Relaxed structures: In0.625Ga0.375As/In0.75Ga0.25As0.625P0.375 on InP(110)

Each layer is strained to the substrate's lattice, and an alloy is one quasirandom cell.

Bulk In0.75Ga0.25As0.625P0.375, strained in its (110) plane (10 As, 4 Ga, 12 In and 6 P atoms), relaxed in r2SCAN+rVV10:
32
Lattice="8.3226 0 0 0 11.77 0 0 0 8.3616" pbc="T T T"
As 2.065 10.12 0.937
As 2.062 4.346 0.951
As 6.262 4.463 1.048
In 4.124 5.915 1.008
In 0.041 5.985 1.014
P 6.255 10.236 1.035
In 4.17 11.714 1.001
In 8.313 11.736 1.002
As 4.172 1.438 3.156
As 8.313 1.442 3.155
In 2.078 2.979 3.176
In 6.249 3.04 3.237
As 4.165 7.267 3.245
P 8.319 7.264 3.25
In 2.038 8.764 3.216
In 6.285 8.809 3.173
P 6.251 10.297 5.239
As 2.07 4.522 5.314
P 6.261 4.638 5.252
Ga 4.186 5.875 5.263
Ga 8.307 5.951 5.259
P 2.064 10.187 5.327
In 0.031 11.704 5.265
In 4.124 11.684 5.267
In 6.248 3.041 7.239
P 0.082 7.37 7.201
As 4.078 7.38 7.203
Ga 2.027 8.757 7.217
As 0.084 1.565 7.289
As 4.078 1.564 7.29
Ga 2.075 2.997 7.272
In 6.286 8.809 7.283

A superlattice of the two layers (52 As, 20 Ga, 44 In and 12 P atoms), relaxed in r2SCAN:
128
Lattice="8.3226 0 0 0 11.77 0 0 0 33.5521" pbc="T T T"
As 2.172 4.399 0.949
As 2.068 10.149 0.892
In 0.041 0.026 1.017
In 4.115 0.01 1.034
As 6.147 4.521 1.035
In 0.037 5.927 0.968
Ga 4.121 5.882 1.02
As 6.247 10.283 1.018
As 4.146 7.196 3.12
As 0.002 1.487 3.176
In 2.114 3.009 3.179
In 6.2 3.006 3.181
As 0.001 7.31 3.206
In 2.113 8.814 3.152
In 6.197 8.805 3.177
As 4.149 1.366 3.294
As 2.078 4.636 5.243
As 6.239 4.628 5.251
Ga 4.159 5.971 5.264
Ga 8.319 5.982 5.258
As 2.182 10.272 5.337
Ga 4.158 11.723 5.307
In 8.316 11.725 5.29
As 6.131 10.264 5.359
As 8.319 7.466 7.237
As 4.158 1.417 7.256
As 8.32 1.536 7.348
In 2.116 3.026 7.299
In 6.201 3.025 7.308
As 4.158 7.363 7.34
Ga 2.112 8.79 7.308
Ga 6.204 8.79 7.329
As 2.186 4.507 9.441
As 6.132 4.509 9.445
Ga 4.159 5.941 9.403
In 8.321 5.956 9.418
As 2.076 10.16 9.352
As 6.242 10.161 9.37
In 4.159 11.729 9.432
In 8.321 11.735 9.415
As 0 1.498 11.537
As 4.159 7.195 11.527
In 2.12 3.022 11.606
In 6.201 3.019 11.605
In 2.115 8.793 11.591
In 6.205 8.79 11.606
As 4.16 1.369 11.667
As 0 7.296 11.679
As 2.082 4.613 13.707
As 6.24 4.614 13.699
Ga 4.163 5.965 13.66
Ga 8.32 5.969 13.727
As 2.178 10.294 13.745
Ga 4.162 11.737 13.69
In 8.321 11.742 13.653
As 6.143 10.294 13.758
As 4.167 7.453 15.649
As 4.167 1.387 15.669
In 2.1 2.972 15.746
In 6.222 2.983 15.739
As 8.316 7.485 15.689
Ga 2.098 8.825 15.723
As 8.317 1.467 15.763
Ga 6.224 8.85 15.757
In 4.16 5.963 17.831
As 2.077 10.12 17.823
P 6.247 10.106 17.785
In 4.211 11.648 17.816
In 8.274 11.655 17.828
As 2.074 4.441 17.886
As 6.246 4.436 17.888
In 8.321 6 17.893
As 4.179 1.414 19.952
As 8.308 1.415 19.961
In 2.08 2.959 20.029
In 6.283 8.791 20.003
In 6.247 3.022 20.081
As 4.172 7.259 20.103
P 8.31 7.254 20.129
In 2.037 8.738 20.079
P 6.262 4.614 22.099
Ga 4.189 5.852 22.113
Ga 8.307 5.928 22.117
P 6.254 10.295 22.058
In 0.033 11.703 22.095
In 4.124 11.677 22.084
As 2.071 4.497 22.17
P 2.063 10.179 22.176
P 0.083 7.356 24.047
As 4.078 1.548 24.121
As 0.087 1.553 24.133
Ga 2.079 2.985 24.127
In 6.248 3.023 24.087
As 4.08 7.361 24.055
Ga 2.03 8.744 24.063
In 6.286 8.799 24.103
As 2.07 10.11 26.14
As 2.068 4.333 26.165
In 4.128 5.908 26.238
In 0.043 5.969 26.216
P 6.257 10.226 26.218
In 4.173 11.702 26.198
In 8.317 11.722 26.207
As 6.263 4.449 26.254
As 4.177 1.412 28.365
As 8.317 1.411 28.376
In 2.082 2.95 28.379
In 6.252 3.016 28.435
P -0.001 7.264 28.435
In 2.041 8.761 28.418
In 6.289 8.809 28.36
As 4.171 7.269 28.48
P 6.265 4.631 30.432
Ga 8.312 5.941 30.429
P 6.256 10.273 30.445
As 2.075 4.523 30.488
Ga 4.191 5.864 30.497
P 2.074 10.162 30.543
In 0.038 11.694 30.51
In 4.132 11.663 30.486
In 6.233 3.066 32.434
P 0.089 7.338 32.371
Ga 2.046 8.712 32.42
As 0.096 1.623 32.499
As 4.074 1.581 32.483
Ga 2.101 3.037 32.458
As 4.077 7.276 32.524
In 6.271 8.74 32.455
